Relaxed crystal structures

Th2SnH4 (I4/mcm), relaxed in r2SCAN:
{"group": "I4/mcm", "cell": {"a": 7.74, "c": 6.646}, "sites": [["Th", "8h", 0.1587, 0.6587, 0], ["Sn", "4a", 0, 0, 0.25], ["H", "16l", 0.1241, 0.6241, 0.3488]]}

Zr2SnH4 (I4/mcm), relaxed in r2SCAN:
{"group": "I4/mcm", "cell": {"a": 7.227, "c": 5.913}, "sites": [["Zr", "8h", 0.1425, 0.6425, 0], ["Sn", "4a", 0, 0, 0.25], ["H", "16l", 0.1176, 0.6176, 0.3479]]}

W4SnB2 (I4/mcm), relaxed in r2SCAN:
{"group": "I4/mcm", "cell": {"a": 6.122, "c": 11.148}, "sites": [["Sn", "4a", 0, 0, 0.25], ["B", "8h", 0.3631, 0.8631, 0], ["W", "16l", 0.1575, 0.6575, 0.1222]]}

Pa2SnH4 (I4/mcm), relaxed in r2SCAN:
{"group": "I4/mcm", "cell": {"a": 7.478, "c": 6.466}, "sites": [["Pa", "8h", 0.1585, 0.6585, 0], ["Sn", "4a", 0, 0, 0.25], ["H", "16l", 0.1284, 0.6284, 0.3496]]}

Rh4SnB2 (I4/mcm), relaxed in r2SCAN:
{"group": "I4/mcm", "cell": {"a": 5.671, "c": 11.992}, "sites": [["Sn", "4a", 0, 0, 0.25], ["B", "8h", 0.3864, 0.8864, 0], ["Rh", "16l", 0.1913, 0.6913, 0.1128]]}

Ir4SnB2 (I4/mcm), relaxed in r2SCAN:
{"group": "I4/mcm", "cell": {"a": 5.724, "c": 12.113}, "sites": [["Sn", "4a", 0, 0, 0.25], ["B", "8h", 0.3884, 0.8884, 0], ["Ir", "16l", 0.1978, 0.6978, 0.1131]]}

Ir4SnSi2 (I4/mcm), relaxed in r2SCAN:
{"group": "I4/mcm", "cell": {"a": 6.874, "c": 9.402}, "sites": [["Sn", "4a", 0, 0, 0.25], ["Si", "8h", 0.3468, 0.8468, 0], ["Ir", "16l", 0.1447, 0.6447, 0.1457]]}

Ru4SnB2 (I4/mcm), relaxed in r2SCAN:
{"group": "I4/mcm", "cell": {"a": 5.495, "c": 12.67}, "sites": [["Sn", "4a", 0, 0, 0.25], ["B", "8h", 0.3809, 0.8809, 0], ["Ru", "16l", 0.1829, 0.6829, 0.1103]]}

Pt4SnB2 (I4/mcm), relaxed in r2SCAN:
{"group": "I4/mcm", "cell": {"a": 5.555, "c": 13.723}, "sites": [["Sn", "4a", 0, 0, 0.25], ["B", "8h", 0.3862, 0.8862, 0], ["Pt", "16l", 0.1938, 0.6938, 0.1057]]}

SrCu4Sn2 (I4/mcm), relaxed in r2SCAN:
{"group": "I4/mcm", "cell": {"a": 8.182, "c": 7.737}, "sites": [["Sr", "4a", 0, 0, 0.25], ["Sn", "8h", 0.1628, 0.6628, 0], ["Cu", "16l", 0.1334, 0.6334, 0.3396]]}
